Relaxed structures from a DFT study of RuCpEt(CO)2 adsorbed on amorphous Si3N4 with 4.3 NH2 and 4.3 NH per nm²

They can include metastable forms and reference structures, such as a clean host or a free molecule. Learned potentials proposed many of the starting structures, and made any amorphous part.

A slab (C9H38N46O2RuSi31), relaxed in r2SCAN+rVV10 with the first 39 atoms held:
127
Lattice="10.7284 0 0 0.5929 10.8538 0 0 0 30" pbc="T T F"
H 2.188 4.547 5
H 5.754 2.33 5.18
H 10.494 4.261 5.169
H 3.997 7.335 5.398
H 6.981 8.052 5.417
H 3.483 2.948 5.589
H 6.258 10.457 5.727
H 5.228 4.859 5.786
Si 1.007 4.577 5.898
H 1.956 8.568 6.009
H 10.335 1.802 6.179
N 3.734 6.919 6.282
Si 5.192 1.868 6.478
N 3.711 2.662 6.536
N 8.811 6.255 6.483
H 2.967 10.382 6.474
N 5.474 0.144 6.553
H 8.732 0.884 6.606
H 11.187 8.916 6.608
N 0.959 6.191 6.706
Si 7.428 7.49 6.714
N 8.138 0.096 6.828
Si 4.791 5.75 6.882
Si 2.231 7.385 6.867
N 10.335 8.554 7.019
N 1.193 3.546 7.276
Si 10.277 6.88 7.401
N 3.258 10.443 7.433
Si 10.619 2.415 7.501
N 6.178 6.616 7.522
Si 6.697 0.455 7.707
N 6.376 2.136 7.84
Si 2.889 3.427 7.774
Si 9.291 9.658 7.783
Si 8.696 4.95 7.914
N 7.897 8.588 7.904
N 9.094 3.269 7.985
N 3.942 4.813 8.137
N 2.371 7.853 8.543
Si 2.264 0.795 8.616
N 0.543 1.14 8.559
Si 3.485 9.26 8.628
Si 7.496 3.029 8.839
N 9.8 5.963 8.787
N 7.274 4.742 8.893
N 3.077 2.263 9
N 4.98 8.624 8.99
Si 6.637 8.921 9.036
Si 6.422 6.2 9.217
N 7.1 10.532 9.343
N 9.643 10.532 9.309
Si 3.917 5.094 9.823
N 3.431 10.559 9.808
Si 10.525 0.273 9.891
Si 1.967 7.067 10.099
N 7.017 7.598 10.11
N 5.01 6.28 10.247
N 2.294 5.344 10.275
Si 10.039 5.744 10.448
N 7.787 2.459 10.46
Si 8.427 10.343 10.505
Si 3.653 2.448 10.626
N 4.634 3.791 10.599
Si 4.714 7.945 10.608
N 0.97 9.682 10.587
N 10.527 4.112 10.822
N 0.385 7.053 10.758
N 3.04 7.998 11.131
N 4.743 1.269 11.243
N 10.481 1.356 11.267
Si 9.435 2.775 11.275
N 8.967 8.864 11.348
Si 4.383 10.706 11.263
Si 1.461 4.26 11.398
Si 10.642 8.58 11.408
Si 6.451 1.775 11.546
H 5.086 4.025 11.476
N 8.727 6.028 11.51
Si 7.926 7.516 11.542
N 2.224 2.696 11.59
N 5.25 9.274 11.599
Si 2.145 9.376 11.819
N 7.383 0.385 11.896
Si 1.266 1.396 12.232
H 8.583 5.333 12.235
N 2.947 10.833 12.315
H 5.87 9.146 12.393
H 7.874 10.674 12.727
N 6.195 2.857 12.844
N 9.007 3.208 12.904
N 0.859 8.83 12.854
N 1.561 4.964 12.971
N 7.072 7.69 13.042
H 1.089 5.849 13.101
H 6.909 3.474 13.197
H 6.351 7.016 13.272
H 8.576 2.458 13.433
H 5.369 2.784 13.414
H 9.836 3.488 13.418
H 3.402 7.032 13.358
H 0.959 8.198 13.634
H 1.324 4.336 13.73
N 0.775 1.799 13.841
H 7.678 7.789 13.847
H 10.682 1.291 14.146
C 3.842 7.112 14.342
H 1.503 1.624 14.524
H 4.388 9.263 14.487
C 4.388 8.279 14.934
H 2.069 9.887 14.981
H 3.691 5.017 15.098
C 4.012 6.032 15.269
O 10.66 6.495 15.475
C 0.956 6.94 15.778
H 10.5 9.421 15.767
C 1.914 9.629 16.03
Ru 2.622 7.597 16.222
C 4.875 7.944 16.226
H 10.408 0.152 16.354
C 4.646 6.542 16.425
C 11.209 9.93 16.424
H 2.61 10.22 16.633
H 5.359 8.612 16.922
H 4.909 5.979 17.308
H 10.986 9.631 17.451
C 2.132 7.681 18.003
O 1.851 7.722 19.119

A slab (C9H38N46O2RuSi31), relaxed in r2SCAN+rVV10 with the first 39 atoms held:
127
Lattice="10.7284 0 0 0.5929 10.8538 0 0 0 30" pbc="T T F"
H 2.188 4.547 5
H 5.754 2.33 5.18
H 10.494 4.261 5.169
H 3.997 7.335 5.398
H 6.981 8.052 5.417
H 3.483 2.948 5.589
H 6.258 10.457 5.727
H 5.228 4.859 5.786
Si 1.007 4.577 5.898
H 1.956 8.568 6.009
H 10.335 1.802 6.179
N 3.734 6.919 6.282
Si 5.192 1.868 6.478
N 3.711 2.662 6.536
N 8.811 6.255 6.483
H 2.967 10.382 6.474
N 5.474 0.144 6.553
H 8.732 0.884 6.606
H 11.187 8.916 6.608
N 0.959 6.191 6.706
Si 7.428 7.49 6.714
N 8.138 0.096 6.828
Si 4.791 5.75 6.882
Si 2.231 7.385 6.867
N 10.335 8.554 7.019
N 1.193 3.546 7.276
Si 10.277 6.88 7.401
N 3.258 10.443 7.433
Si 10.619 2.415 7.501
N 6.178 6.616 7.522
Si 6.697 0.455 7.707
N 6.376 2.136 7.84
Si 2.889 3.427 7.774
Si 9.291 9.658 7.783
Si 8.696 4.95 7.914
N 7.897 8.588 7.904
N 9.094 3.269 7.985
N 3.942 4.813 8.137
N 2.371 7.853 8.543
Si 2.266 0.795 8.616
N 0.545 1.141 8.56
Si 3.485 9.26 8.629
Si 7.495 3.03 8.838
N 9.796 5.967 8.787
N 7.275 4.742 8.895
N 3.078 2.263 9
N 4.98 8.625 8.994
Si 6.638 8.921 9.038
Si 6.423 6.201 9.219
N 7.105 10.533 9.342
N 9.65 10.535 9.306
Si 3.919 5.091 9.824
N 3.43 10.558 9.807
Si 10.531 0.269 9.893
Si 1.967 7.063 10.098
N 7.02 7.599 10.112
N 5.01 6.28 10.248
N 2.293 5.339 10.268
Si 10.03 5.744 10.446
N 7.782 2.455 10.458
Si 8.434 10.345 10.5
Si 3.652 2.448 10.627
N 4.636 3.789 10.602
Si 4.712 7.943 10.613
N 0.972 9.68 10.6
N 10.512 4.106 10.802
N 0.386 7.046 10.759
N 3.038 7.992 11.134
N 4.739 1.265 11.241
N 10.482 1.352 11.269
Si 9.432 2.769 11.271
N 8.98 8.868 11.336
Si 4.377 10.703 11.266
Si 1.445 4.255 11.381
Si 10.648 8.574 11.409
Si 6.448 1.766 11.537
H 5.084 4.012 11.487
N 8.725 6.035 11.518
Si 7.932 7.53 11.543
N 2.222 2.701 11.589
N 5.249 9.273 11.599
Si 2.149 9.367 11.831
N 7.384 0.381 11.897
Si 1.268 1.399 12.233
H 8.567 5.337 12.236
N 2.942 10.831 12.316
H 5.835 9.14 12.419
H 7.841 10.65 12.709
N 6.185 2.862 12.834
N 9.009 3.187 12.909
N 1.499 4.971 12.947
N 0.865 8.808 12.868
H 0.989 5.835 13.073
N 7.114 7.755 13.05
H 6.972 3.363 13.224
H 3.425 6.735 13.325
H 6.425 7.075 13.348
H 8.644 2.392 13.424
H 9.85 3.471 13.403
H 5.486 2.603 13.515
H 0.962 8.135 13.615
H 1.311 4.342 13.717
N 0.784 1.83 13.836
H 7.743 7.927 13.825
H 5.194 4.851 13.96
H 10.773 1.248 14.21
C 4.06 6.745 14.198
H 1.554 1.82 14.496
C 5.008 5.747 14.535
H 3.146 3.591 14.685
C 4.109 7.753 15.215
H 3.512 8.652 15.24
C 3.24 3.652 15.773
C 5.637 6.112 15.76
H 5.371 3.185 15.864
O 0.449 6.027 15.897
H 4.315 1.776 15.967
C 1.59 5.908 16.026
H 2.313 3.272 16.208
Ru 3.423 5.763 16.165
C 5.073 7.362 16.174
C 4.418 2.828 16.266
H 6.419 5.569 16.267
H 5.336 7.907 17.068
H 4.504 2.849 17.354
C 3.285 5.375 17.969
O 3.213 5.139 19.094

A slab (C9H38N46O2RuSi31), relaxed in r2SCAN+rVV10 with the first 39 atoms held:
127
Lattice="10.7284 0 0 0.5929 10.8538 0 0 0 30" pbc="T T F"
H 2.188 4.547 5
H 5.754 2.33 5.18
H 10.494 4.261 5.169
H 3.997 7.335 5.398
H 6.981 8.052 5.417
H 3.483 2.948 5.589
H 6.258 10.457 5.727
H 5.228 4.859 5.786
Si 1.007 4.577 5.898
H 1.956 8.568 6.009
H 10.335 1.802 6.179
N 3.734 6.919 6.282
Si 5.192 1.868 6.478
N 3.711 2.662 6.536
N 8.811 6.255 6.483
H 2.967 10.382 6.474
N 5.474 0.144 6.553
H 8.732 0.884 6.606
H 11.187 8.916 6.608
N 0.959 6.191 6.706
Si 7.428 7.49 6.714
N 8.138 0.096 6.828
Si 4.791 5.75 6.882
Si 2.231 7.385 6.867
N 10.335 8.554 7.019
N 1.193 3.546 7.276
Si 10.277 6.88 7.401
N 3.258 10.443 7.433
Si 10.619 2.415 7.501
N 6.178 6.616 7.522
Si 6.697 0.455 7.707
N 6.376 2.136 7.84
Si 2.889 3.427 7.774
Si 9.291 9.658 7.783
Si 8.696 4.95 7.914
N 7.897 8.588 7.904
N 9.094 3.269 7.985
N 3.942 4.813 8.137
N 2.371 7.853 8.543
Si 2.266 0.797 8.617
N 0.545 1.135 8.553
Si 3.486 9.261 8.631
Si 7.496 3.03 8.837
N 9.792 5.975 8.783
N 7.276 4.742 8.894
N 3.073 2.269 9.01
N 4.981 8.628 8.996
Si 6.638 8.922 9.039
Si 6.423 6.201 9.214
N 7.107 10.534 9.344
N 9.653 10.522 9.308
Si 3.918 5.089 9.823
N 3.432 10.562 9.809
Si 10.531 0.271 9.892
Si 1.973 7.061 10.106
N 7.02 7.597 10.111
N 5.009 6.279 10.23
N 2.3 5.335 10.297
Si 10.034 5.752 10.437
N 7.787 2.459 10.457
Si 8.436 10.335 10.502
Si 3.644 2.448 10.641
N 4.636 3.787 10.611
Si 4.716 7.938 10.614
N 0.972 9.689 10.617
N 10.516 4.114 10.768
N 0.389 7.049 10.76
N 3.044 7.991 11.137
N 10.484 1.371 11.248
N 4.739 1.27 11.256
Si 9.438 2.779 11.256
Si 4.383 10.701 11.266
Si 1.422 4.242 11.389
Si 10.65 8.574 11.421
N 8.977 8.861 11.352
Si 6.458 1.762 11.543
H 5.062 4.072 11.483
N 8.731 6.035 11.511
Si 7.927 7.522 11.545
N 2.213 2.697 11.614
N 5.261 9.274 11.592
Si 2.155 9.357 11.839
N 7.392 0.379 11.889
H 8.57 5.322 12.214
Si 1.261 1.369 12.251
N 2.954 10.821 12.323
H 5.826 9.14 12.425
H 7.894 10.678 12.728
N 6.251 2.774 12.913
N 9.066 3.274 12.881
N 0.873 8.797 12.877
N 1.262 4.839 13.006
N 7.081 7.701 13.048
H 6.869 3.55 13.095
H 1.072 5.826 13.121
H 5.324 2.902 13.282
H 9.851 3.748 13.325
O 4.711 5.669 13.286
H 6.378 7.01 13.279
H 8.621 2.617 13.508
H 0.982 8.119 13.618
H 1.954 4.534 13.678
H 7.693 7.826 13.844
N 0.821 1.555 13.906
H 10.615 1.894 14.082
C 4.412 5.188 14.294
H 0.965 0.693 14.415
H 3.479 1.882 14.476
H 7.021 5.47 15.227
C 3.687 2.25 15.471
H 5.923 2.226 15.595
Ru 3.962 4.479 15.925
C 4.977 2.435 16.069
C 2.701 5.821 16.111
H 1.643 2.603 16.24
O 1.896 6.641 16.199
C 6.876 5.435 16.31
C 2.706 2.626 16.416
H 5.249 6.843 16.398
H 7.141 4.425 16.632
C 5.462 5.82 16.712
H 7.61 6.119 16.755
C 4.773 2.91 17.392
C 3.38 3.044 17.611
H 5.338 5.788 17.797
H 5.549 3.167 18.096
H 2.911 3.381 18.522

A slab (C9H38N46O2RuSi31), relaxed in r2SCAN+rVV10 with the first 39 atoms held:
127
Lattice="10.7284 0 0 0.5929 10.8538 0 0 0 30" pbc="T T F"
H 2.188 4.547 5
H 5.754 2.33 5.18
H 10.494 4.261 5.169
H 3.997 7.335 5.398
H 6.981 8.052 5.417
H 3.483 2.948 5.589
H 6.258 10.457 5.727
H 5.228 4.859 5.786
Si 1.007 4.577 5.898
H 1.956 8.568 6.009
H 10.335 1.802 6.179
N 3.734 6.919 6.282
Si 5.192 1.868 6.478
N 3.711 2.662 6.536
N 8.811 6.255 6.483
H 2.967 10.382 6.474
N 5.474 0.144 6.553
H 8.732 0.884 6.606
H 11.187 8.916 6.608
N 0.959 6.191 6.706
Si 7.428 7.49 6.714
N 8.138 0.096 6.828
Si 4.791 5.75 6.882
Si 2.231 7.385 6.867
N 10.335 8.554 7.019
N 1.193 3.546 7.276
Si 10.277 6.88 7.401
N 3.258 10.443 7.433
Si 10.619 2.415 7.501
N 6.178 6.616 7.522
Si 6.697 0.455 7.707
N 6.376 2.136 7.84
Si 2.889 3.427 7.774
Si 9.291 9.658 7.783
Si 8.696 4.95 7.914
N 7.897 8.588 7.904
N 9.094 3.269 7.985
N 3.942 4.813 8.137
N 2.371 7.853 8.543
Si 2.264 0.795 8.616
N 0.542 1.14 8.56
Si 3.485 9.26 8.628
Si 7.496 3.029 8.839
N 9.799 5.964 8.787
N 7.275 4.741 8.893
N 3.077 2.262 8.999
N 4.98 8.623 8.991
Si 6.637 8.92 9.036
Si 6.422 6.199 9.217
N 7.102 10.532 9.343
N 9.645 10.53 9.309
Si 3.918 5.093 9.823
N 3.431 10.559 9.807
Si 10.527 0.27 9.893
Si 1.967 7.067 10.101
N 7.019 7.597 10.11
N 5.01 6.28 10.248
N 2.295 5.343 10.276
Si 10.039 5.743 10.447
N 7.787 2.458 10.459
Si 8.428 10.341 10.505
Si 3.654 2.447 10.624
N 4.634 3.79 10.598
Si 4.713 7.944 10.61
N 0.97 9.68 10.591
N 10.525 4.109 10.815
N 0.386 7.05 10.76
N 3.041 7.997 11.135
N 4.744 1.268 11.242
N 10.482 1.353 11.269
Si 9.435 2.772 11.274
Si 4.382 10.706 11.261
Si 1.458 4.255 11.392
Si 10.643 8.578 11.413
N 8.968 8.863 11.351
Si 6.452 1.773 11.544
H 5.09 4.022 11.474
N 8.729 6.027 11.512
Si 7.926 7.515 11.542
N 2.225 2.694 11.588
N 5.253 9.275 11.596
Si 2.145 9.373 11.825
N 7.383 0.384 11.896
Si 1.268 1.395 12.234
H 8.579 5.328 12.232
N 2.949 10.831 12.315
H 5.876 9.151 12.387
H 7.878 10.675 12.729
N 6.196 2.857 12.841
N 9.008 3.205 12.904
N 0.86 8.826 12.861
N 1.544 4.955 12.968
N 7.066 7.687 13.04
H 1.055 5.831 13.097
H 6.915 3.466 13.198
H 6.341 7.015 13.264
H 8.585 2.449 13.43
H 5.371 2.781 13.413
H 9.84 3.481 13.416
H 3.375 6.707 13.389
H 0.977 8.188 13.635
H 1.312 4.319 13.722
N 0.784 1.808 13.842
H 7.672 7.777 13.847
H 10.72 1.272 14.176
H 4.156 9.156 14.198
C 3.804 6.963 14.348
H 1.53 1.67 14.515
C 4.213 8.246 14.779
H 3.815 4.99 15.406
C 4.031 6.047 15.428
O 10.607 6.229 15.541
C 0.883 6.749 15.778
Ru 2.488 7.597 16.122
C 4.702 8.135 16.123
C 1.62 9.222 16.256
O 1.104 10.251 16.32
C 4.597 6.77 16.506
H 5.104 8.937 16.722
H 4.864 6.364 17.469
C 2.088 7.277 18.217
H 2.359 6.235 18.406
H 1.019 7.368 18.412
H 3.941 8.133 18.991
H 2.59 9.258 18.96
C 2.861 8.214 19.129
H 2.653 7.991 20.183

A slab (C9H38N46O2RuSi31), relaxed in r2SCAN+rVV10 with the first 39 atoms held:
127
Lattice="10.7284 0 0 0.5929 10.8538 0 0 0 30" pbc="T T F"
H 2.188 4.547 5
H 5.754 2.33 5.18
H 10.494 4.261 5.169
H 3.997 7.335 5.398
H 6.981 8.052 5.417
H 3.483 2.948 5.589
H 6.258 10.457 5.727
H 5.228 4.859 5.786
Si 1.007 4.577 5.898
H 1.956 8.568 6.009
H 10.335 1.802 6.179
N 3.734 6.919 6.282
Si 5.192 1.868 6.478
N 3.711 2.662 6.536
N 8.811 6.255 6.483
H 2.967 10.382 6.474
N 5.474 0.144 6.553
H 8.732 0.884 6.606
H 11.187 8.916 6.608
N 0.959 6.191 6.706
Si 7.428 7.49 6.714
N 8.138 0.096 6.828
Si 4.791 5.75 6.882
Si 2.231 7.385 6.867
N 10.335 8.554 7.019
N 1.193 3.546 7.276
Si 10.277 6.88 7.401
N 3.258 10.443 7.433
Si 10.619 2.415 7.501
N 6.178 6.616 7.522
Si 6.697 0.455 7.707
N 6.376 2.136 7.84
Si 2.889 3.427 7.774
Si 9.291 9.658 7.783
Si 8.696 4.95 7.914
N 7.897 8.588 7.904
N 9.094 3.269 7.985
N 3.942 4.813 8.137
N 2.371 7.853 8.543
Si 2.236 0.797 8.614
N 0.52 1.117 8.593
Si 3.473 9.264 8.631
Si 7.5 3.03 8.835
N 9.801 5.971 8.793
N 7.269 4.737 8.877
N 3.063 2.26 8.998
N 4.982 8.675 9.001
Si 6.642 8.92 9.023
Si 6.401 6.182 9.203
N 7.12 10.536 9.324
N 9.704 10.453 9.35
Si 3.892 5.108 9.819
N 3.355 10.55 9.817
Si 10.543 0.241 10.001
Si 1.964 7.093 10.115
N 6.966 7.582 10.085
N 4.986 6.287 10.213
N 2.274 5.373 10.273
N 7.809 2.469 10.451
Si 10.03 5.755 10.458
Si 8.411 10.341 10.496
Si 3.655 2.473 10.615
N 4.629 3.816 10.586
Si 4.753 7.947 10.601
N 11.105 7.084 10.783
N 10.534 4.141 10.851
N 0.88 9.693 11.014
N 3.068 8.019 11.098
N 4.769 1.287 11.175
Si 4.4 10.74 11.223
N 10.514 1.395 11.296
Si 9.451 2.798 11.29
N 8.829 8.846 11.288
Si 1.472 4.301 11.432
Si 6.47 1.794 11.528
H 5.069 4.044 11.474
N 8.677 6.017 11.479
Si 7.83 7.485 11.541
Si 10.476 8.51 11.498
N 2.245 2.739 11.598
N 5.283 9.304 11.587
N 7.409 0.41 11.885
Si 2.296 9.359 11.924
N 2.424 0.043 12.306
Si 1.311 1.438 12.25
H 8.633 5.372 12.262
H 5.457 9.12 12.567
H 7.886 10.71 12.723
N 6.189 2.889 12.808
N 9.012 3.205 12.924
N 1.598 5.018 12.98
N 7.005 7.509 13.049
H 1.307 5.971 13.143
H 6.942 3.433 13.201
N 10.485 8.37 13.261
H 8.617 2.427 13.442
H 5.41 2.743 13.431
H 9.849 3.482 13.431
O 1.937 8.689 13.415
H 6.836 6.64 13.533
H 7.156 8.253 13.716
H 9.583 8.344 13.715
H 1.432 4.44 13.791
N 0.828 1.844 13.856
C 0.774 8.654 14.087
H 0.092 1.263 14.245
H 1.597 1.837 14.516
H 3.066 10.574 15.185
H 10.193 6.657 15.319
O 8.569 9.689 15.518
C 9.688 9.453 15.776
Ru 0.698 8.997 15.994
H 3.553 8.087 16.069
C 2.668 10.143 16.092
H 0.947 6.369 16.213
C 10.76 6.972 16.203
C 2.917 8.814 16.549
H 0.801 0.915 16.945
C 1.773 10.759 17.003
H 8.991 7.258 17.434
C 9.936 6.71 17.455
H 9.697 5.644 17.564
C 2.18 8.627 17.751
C 1.475 9.817 18.039
H 2.143 7.718 18.33
H 10.461 7.019 18.362
H 0.827 9.986 18.885

A slab (C9H38N46O2RuSi31), relaxed in r2SCAN+rVV10 with the first 39 atoms held:
127
Lattice="10.7284 0 0 0.5929 10.8538 0 0 0 30" pbc="T T F"
H 2.188 4.547 5
H 5.754 2.33 5.18
H 10.494 4.261 5.169
H 3.997 7.335 5.398
H 6.981 8.052 5.417
H 3.483 2.948 5.589
H 6.258 10.457 5.727
H 5.228 4.859 5.786
Si 1.007 4.577 5.898
H 1.956 8.568 6.009
H 10.335 1.802 6.179
N 3.734 6.919 6.282
Si 5.192 1.868 6.478
N 3.711 2.662 6.536
N 8.811 6.255 6.483
H 2.967 10.382 6.474
N 5.474 0.144 6.553
H 8.732 0.884 6.606
H 11.187 8.916 6.608
N 0.959 6.191 6.706
Si 7.428 7.49 6.714
N 8.138 0.096 6.828
Si 4.791 5.75 6.882
Si 2.231 7.385 6.867
N 10.335 8.554 7.019
N 1.193 3.546 7.276
Si 10.277 6.88 7.401
N 3.258 10.443 7.433
Si 10.619 2.415 7.501
N 6.178 6.616 7.522
Si 6.697 0.455 7.707
N 6.376 2.136 7.84
Si 2.889 3.427 7.774
Si 9.291 9.658 7.783
Si 8.696 4.95 7.914
N 7.897 8.588 7.904
N 9.094 3.269 7.985
N 3.942 4.813 8.137
N 2.371 7.853 8.543
Si 2.241 0.796 8.615
N 0.525 1.119 8.594
Si 3.471 9.264 8.628
Si 7.5 3.028 8.838
N 9.8 5.975 8.793
N 7.27 4.738 8.882
N 3.076 2.254 8.989
N 4.978 8.663 8.973
Si 6.635 8.926 9.019
Si 6.4 6.183 9.205
N 7.123 10.537 9.323
N 9.71 10.457 9.346
Si 3.893 5.103 9.82
N 3.358 10.547 9.821
Si 10.544 0.248 10.002
Si 1.968 7.09 10.114
N 6.95 7.593 10.094
N 4.985 6.286 10.221
N 2.276 5.37 10.275
N 7.813 2.462 10.451
Si 10.035 5.757 10.456
Si 8.419 10.343 10.492
Si 3.661 2.463 10.608
N 4.631 3.81 10.583
Si 4.748 7.953 10.584
N 10.536 4.144 10.844
N 11.114 7.082 10.783
N 0.87 9.701 11.036
N 3.063 8.028 11.094
N 4.777 1.283 11.18
Si 4.407 10.735 11.232
N 10.514 1.403 11.291
Si 9.457 2.802 11.289
N 8.845 8.847 11.279
Si 1.474 4.283 11.422
Si 6.476 1.79 11.533
H 5.078 4.033 11.468
N 8.69 6.032 11.478
Si 7.839 7.494 11.533
Si 10.478 8.503 11.494
N 2.241 2.718 11.571
N 5.264 9.298 11.575
N 7.407 0.4 11.887
Si 2.287 9.368 11.938
N 2.435 0.043 12.317
Si 1.313 1.425 12.255
H 8.621 5.407 12.273
H 5.795 9.15 12.428
H 7.866 10.675 12.706
N 6.195 2.882 12.814
N 9.027 3.217 12.91
N 1.609 4.918 13.004
N 6.968 7.601 13.026
H 6.927 3.469 13.185
H 6.294 6.86 13.191
O 10.469 8.239 13.161
H 1.213 5.799 13.302
H 5.394 2.77 13.414
H 9.739 3.725 13.42
H 8.627 2.5 13.5
N 1.885 8.713 13.537
H 1.562 4.238 13.751
H 7.601 7.601 13.821
N 0.862 1.75 13.879
C 0.757 8.151 14.019
H 10.616 1.677 14.126
H 2.659 8.676 14.185
H 1.426 1.294 14.582
O 8.948 5.786 14.859
H 10.858 10.524 15.073
C 9.882 6.388 15.218
H 3.384 6.405 15.267
H 9.077 8.87 15.542
Ru 0.586 7.334 15.784
C 2.742 6.635 16.105
C 10.558 10.312 16.102
C 9.943 8.926 16.209
H 9.262 0.243 16.412
H 1.76 4.676 16.508
H 3.152 8.806 16.526
H 0.725 10.417 16.723
C 1.881 5.719 16.76
C 2.606 7.902 16.754
H 9.572 8.743 17.223
C 1.217 6.407 17.823
C 1.663 7.749 17.805
H 0.506 5.98 18.513
H 1.327 8.533 18.467

The free adsorbate (C9H10O2Ru), relaxed in r2SCAN+rVV10:
22
C9H10O2Ru
Ru -0.025 -0.479 0.198
C 1.225 -0.886 -1.673
C 1.337 -2.025 -0.808
C 1.963 -1.609 0.387
C 2.246 -0.208 0.275
C 1.802 0.221 -1
H 0.807 -0.88 -2.667
H 0.996 -3.023 -1.031
H 2.188 -2.233 1.238
H 2.736 0.403 1.017
H 1.852 1.23 -1.377
C -2.174 1.841 0.435
C -0.805 1.499 -0.122
H -2.441 2.878 0.204
H -2.212 1.731 1.52
H -2.956 1.206 0.016
H -0.049 2.168 0.297
H -0.799 1.63 -1.208
C -1.678 -1.179 -0.237
O -2.686 -1.655 -0.528
C -0.524 -0.345 1.974
O -0.804 -0.285 3.09
